Relaxed structures: Pm-3m HoHg(100) on P4/mbm RbAlF4(001)

2 cells of HoHg(100) on 1 of RbAlF4(001), with [01-1] along [100]; the film is strained by −2.0% and −2.0% in the plane and +2.6% along its normal. The learned potential PET-MAD placed the film on the substrate, for up to three pairs of terminations. DFT then relaxed up to 6 Å on each side of the interface, with the rest of the substrate held and the rest of the film rigid, and the same atoms of each slab alone.

The interface (6 Al, 24 F, 8 Hg, 8 Ho and 6 Rb atoms), relaxed in r2SCAN+rVV10:
52
Lattice="5.0745 0 0 0 5.0745 0 0 0 48" pbc="T T F"
Rb 5.069 2.533 7.166
F 2.532 2.54 7.964
F 5.064 5.07 7.964
F 1.499 1.03 9.732
F 4.051 1.52 9.729
Al 2.531 2.537 9.733
F 1.009 3.552 9.732
F 3.562 4.043 9.743
Al 5.068 5.074 9.733
F 5.071 0.003 11.494
F 2.53 2.534 11.495
Rb 2.537 0 12.881
Rb 0 2.537 12.881
F 0 0 14.235
F 2.537 2.537 14.235
Al 0 0 15.998
F 1.515 1.022 15.998
F 4.053 1.515 15.998
Al 2.537 2.537 15.998
F 1.022 3.559 15.998
F 3.559 4.053 15.998
F 0 0 17.76
F 2.537 2.537 17.76
Rb 2.537 0 19.114
Rb 0 2.537 19.114
F 2.533 2.541 20.486
F 0.003 5.067 20.486
F 1.523 1.015 22.242
F 4.043 1.504 22.228
F 1.035 3.57 22.248
F 3.554 4.058 22.246
Al 0.001 0 22.251
Al 2.539 2.536 22.251
F 5.071 0.007 24.017
F 2.544 2.53 24.017
Rb 2.534 5.068 24.781
Hg 2.534 2.529 27.621
Hg 5.071 5.066 27.621
Ho 5.071 2.529 29.358
Ho 2.534 5.066 29.379
Hg 2.534 2.529 31.27
Hg 5.071 5.067 31.27
Ho 5.071 2.53 33.093
Ho 2.534 5.067 33.093
Hg 2.534 2.53 34.971
Hg 5.071 5.067 34.971
Ho 5.073 2.525 36.87
Ho 2.535 5.063 36.87
Hg 2.533 2.529 38.877
Hg 5.07 5.066 38.877
Ho 5.073 2.522 40.675
Ho 2.536 5.059 40.675

The slab of P4/mbm RbAlF4(001) alone (6 Al, 24 F and 6 Rb atoms), relaxed in r2SCAN+rVV10:
36
Lattice="5.0745 0 0 0 5.0745 0 0 0 30.72" pbc="T T F"
Rb 5.069 2.533 6.531
F 2.532 2.54 7.329
F 5.064 5.07 7.329
F 1.499 1.03 9.097
F 4.051 1.52 9.093
Al 2.531 2.537 9.098
F 1.009 3.552 9.096
F 3.562 4.043 9.107
Al 5.068 5.074 9.098
F 5.071 0.003 10.859
F 2.53 2.534 10.86
Rb 2.537 0 12.246
Rb 0 2.537 12.246
F 0 0 13.6
F 2.537 2.537 13.6
Al 0 0 15.363
F 1.515 1.022 15.363
F 4.053 1.515 15.363
Al 2.537 2.537 15.363
F 1.022 3.559 15.363
F 3.559 4.053 15.363
F 0 0 17.125
F 2.537 2.537 17.125
Rb 2.537 0 18.479
Rb 0 2.537 18.479
F 2.537 2.538 19.851
F 5.073 5.072 19.851
F 1.524 1.011 21.611
F 4.044 1.507 21.602
Al 2.537 2.536 21.615
F 1.03 3.567 21.601
F 3.549 4.061 21.613
Al 5.074 5.074 21.615
F 0.001 0.001 23.378
F 2.536 2.535 23.378
Rb 2.538 5.072 24.188

The strained slab of Pm-3m HoHg(100) alone (8 Hg and 8 Ho atoms), relaxed in r2SCAN+rVV10:
16
Lattice="5.0745 0 0 0 5.0745 0 0 0 26.88" pbc="T T F"
Hg 2.534 2.528 6.976
Hg 5.072 5.064 6.976
Ho 5.072 2.527 8.714
Ho 2.535 5.066 8.714
Hg 2.534 2.53 10.616
Hg 5.072 5.066 10.616
Ho 5.072 2.53 12.449
Ho 2.534 5.067 12.449
Hg 2.534 2.53 14.327
Hg 5.072 5.067 14.327
Ho 5.073 2.525 16.225
Ho 2.536 5.063 16.225
Hg 2.534 2.529 18.232
Hg 5.071 5.066 18.232
Ho 5.074 2.522 20.031
Ho 2.537 5.059 20.031

The interface (6 Al, 24 F, 8 Hg, 8 Ho and 6 Rb atoms), relaxed in r2SCAN+rVV10:
52
Lattice="5.0745 0 0 0 5.0745 0 0 0 48" pbc="T T F"
Rb 5.069 2.533 6.818
F 2.532 2.54 7.617
F 5.064 5.07 7.616
F 1.499 1.03 9.385
F 4.051 1.52 9.381
Al 2.531 2.537 9.385
F 1.009 3.552 9.384
F 3.562 4.043 9.395
Al 5.068 5.074 9.385
F 5.071 0.003 11.147
F 2.53 2.534 11.147
Rb 2.537 0 12.534
Rb 0 2.537 12.534
F 0 0 13.888
F 2.537 2.537 13.888
Al 0 0 15.65
F 1.515 1.022 15.65
F 4.053 1.515 15.65
Al 2.537 2.537 15.65
F 1.022 3.559 15.65
F 3.559 4.053 15.65
F 0 0 17.413
F 2.537 2.537 17.413
Rb 2.537 0 18.767
Rb 0 2.537 18.767
F 2.53 2.552 20.132
F 0.018 5.06 20.132
Al 0.01 0.004 21.894
F 1.532 1.018 21.887
F 4.053 1.508 21.855
Al 2.548 2.539 21.894
F 1.045 3.575 21.91
F 3.564 4.061 21.89
F 5.074 0.025 23.659
F 2.568 2.524 23.659
Rb 2.538 5.062 24.421
Ho 2.615 2.519 28.122
Ho 0.075 5.056 28.123
Hg 0.079 2.519 29.806
Hg 2.614 5.056 29.837
Ho 2.617 2.519 31.772
Ho 0.079 5.057 31.772
Hg 0.08 2.52 33.583
Hg 2.617 5.057 33.583
Ho 2.617 2.52 35.461
Ho 0.08 5.057 35.461
Hg 0.083 2.526 37.396
Hg 2.62 5.063 37.396
Ho 2.618 2.514 39.304
Ho 0.081 5.052 39.304
Hg 0.079 2.514 41.046
Hg 2.616 5.051 41.046

The strained slab of Pm-3m HoHg(100) alone (8 Hg and 8 Ho atoms), relaxed in r2SCAN+rVV10:
16
Lattice="5.0745 0 0 0 5.0745 0 0 0 26.88" pbc="T T F"
Ho 2.626 2.517 7.09
Ho 0.089 5.055 7.09
Hg 0.088 2.518 8.76
Hg 2.626 5.055 8.758
Ho 2.626 2.519 10.731
Ho 0.089 5.056 10.73
Hg 0.088 2.519 12.557
Hg 2.626 5.057 12.557
Ho 2.626 2.519 14.435
Ho 0.088 5.057 14.435
Hg 0.091 2.525 16.369
Hg 2.628 5.063 16.369
Ho 2.626 2.514 18.278
Ho 0.089 5.051 18.278
Hg 0.087 2.514 20.019
Hg 2.624 5.051 20.019
